Relaxed point defects in Hg5Ga2Se8 (P-4)

Each is one defect in a periodic cell, named by the atoms that it adds and removes. Nearby atoms may have rearranged, and its site needn't be the most stable one. Unless it was free, the lattice is the bulk crystal's, which may come from another functional.

Ga in place of one Hg atom (Ga9Hg19Se32, charge +1), relaxed in r2SCAN:
60
Lattice="-11.8558 0 0 0 -11.8558 0 -5.9279 -5.9279 11.8482" pbc="T T T"
Hg -5.96 -11.821 0.037
Hg -11.829 -5.917 0.03
Hg -3.001 -2.957 0.013
Se -10.311 -10.434 1.626
Se -7.461 -7.366 1.607
Se -1.555 -1.418 1.647
Se -4.369 -10.432 1.685
Se -1.536 -7.375 1.668
Se -10.253 -4.555 1.703
Se -4.357 -4.528 1.667
Se -7.52 -1.393 1.692
Ga -2.95 -11.872 3.077
Ga -8.956 -11.841 3.084
Ga -8.807 -5.979 3.082
Ga -2.94 -5.948 3.074
Hg -11.896 -8.945 3.374
Hg -5.923 -8.857 3.363
Hg -11.881 -2.974 3.386
Hg -5.942 -2.974 3.387
Se -10.402 -13.026 4.576
Se -4.461 -13.02 4.555
Se -13.324 -10.738 4.614
Se -10.208 -7.291 4.637
Se -4.44 -7.087 4.578
Se -13.311 -4.796 4.589
Se -7.374 -4.794 4.601
Se -7.549 -10.534 4.656
Ga -8.889 -8.909 5.92
Hg -2.962 -8.9 5.86
Hg -8.889 -2.967 5.861
Hg -2.964 -2.966 5.874
Se -10.537 -10.191 7.23
Se -7.256 -7.586 7.207
Se -13.012 -13.367 7.291
Se -7.075 -13.397 7.265
Se -4.786 -10.337 7.28
Se -13.008 -7.435 7.254
Se -10.719 -4.375 7.275
Se -4.778 -4.406 7.305
Hg -14.83 -11.857 8.32
Hg -8.838 -11.864 8.349
Hg -14.809 -5.924 8.319
Hg -8.936 -5.906 8.333
Ga -11.851 -14.804 8.848
Ga -5.941 -14.827 8.846
Ga -5.961 -8.954 8.834
Ga -11.83 -8.809 8.83
Se -7.391 -16.265 10.188
Se -13.279 -16.24 10.204
Se -16.373 -13.387 10.201
Se -10.407 -13.364 10.187
Se -13.249 -10.28 10.163
Se -7.374 -10.336 10.245
Se -16.391 -7.49 10.166
Se -10.42 -7.423 10.237
Hg -14.847 -14.822 11.801
Hg -8.921 -14.82 11.836
Hg -11.845 -11.808 11.828
Hg -14.84 -8.897 11.832
Hg -5.941 -5.931 11.824
